Relaxed point defects in Mg2Pd6B (P63mc)

Each is one defect in a periodic cell, named by the atoms that it adds and removes. Nearby atoms may have rearranged, and its site needn't be the most stable one. Unless it was free, the lattice is the bulk crystal's, which may come from another functional.

One Mg vacancy (B6Mg11Pd36), relaxed in r2SCAN:
53
Lattice="0 0 9.363 8.5292 4.9244 0 -8.5292 4.9244 0" pbc="T T T"
Pd -4.245 4.128 1.14
Pd 4.245 4.128 1.14
Pd -2.855 6.537 1.14
Pd 2.855 6.537 1.14
Pd -1.391 9.033 1.14
Pd 1.391 9.033 1.14
Pd 0 1.608 1.155
Mg -2.821 1.654 1.194
Mg 2.821 1.654 1.194
Pd -1.451 4.121 1.155
Pd 1.451 4.121 1.155
Mg 0 6.541 1.194
B -5.686 3.283 2.373
B 0 3.283 2.399
B 5.686 3.283 2.373
Mg -2.846 4.926 3.435
Mg 2.846 4.926 3.435
Mg 0 9.845 3.435
Pd -4.229 2.448 3.561
Pd -1.452 2.444 3.573
Pd 1.452 2.444 3.573
Pd 4.229 2.448 3.561
Pd -5.691 4.963 3.561
Pd 0 4.96 3.573
Pd 5.691 4.963 3.561
Pd -1.391 7.363 3.561
Pd 1.391 7.363 3.561
Pd -1.383 0.807 5.825
Pd 1.383 0.807 5.825
Pd -2.836 3.323 5.825
Pd 2.836 3.323 5.825
Pd -4.239 5.73 5.832
Pd -1.452 5.719 5.825
Pd 1.452 5.719 5.825
Pd 4.239 5.73 5.832
Pd 0 8.237 5.832
Mg -5.686 3.283 5.873
Mg 5.686 3.283 5.873
B -2.816 1.657 7.047
B 2.816 1.657 7.047
B 0 6.535 7.047
Mg 0 0.002 8.129
Mg -2.841 4.923 8.129
Mg 2.841 4.923 8.129
Pd -4.289 2.485 8.232
Pd -1.38 2.486 8.245
Pd 1.38 2.486 8.245
Pd 4.289 2.485 8.232
Pd -5.694 4.891 8.232
Pd 0 4.877 8.245
Pd 5.694 4.891 8.232
Pd -1.454 7.396 8.232
Pd 1.454 7.396 8.232
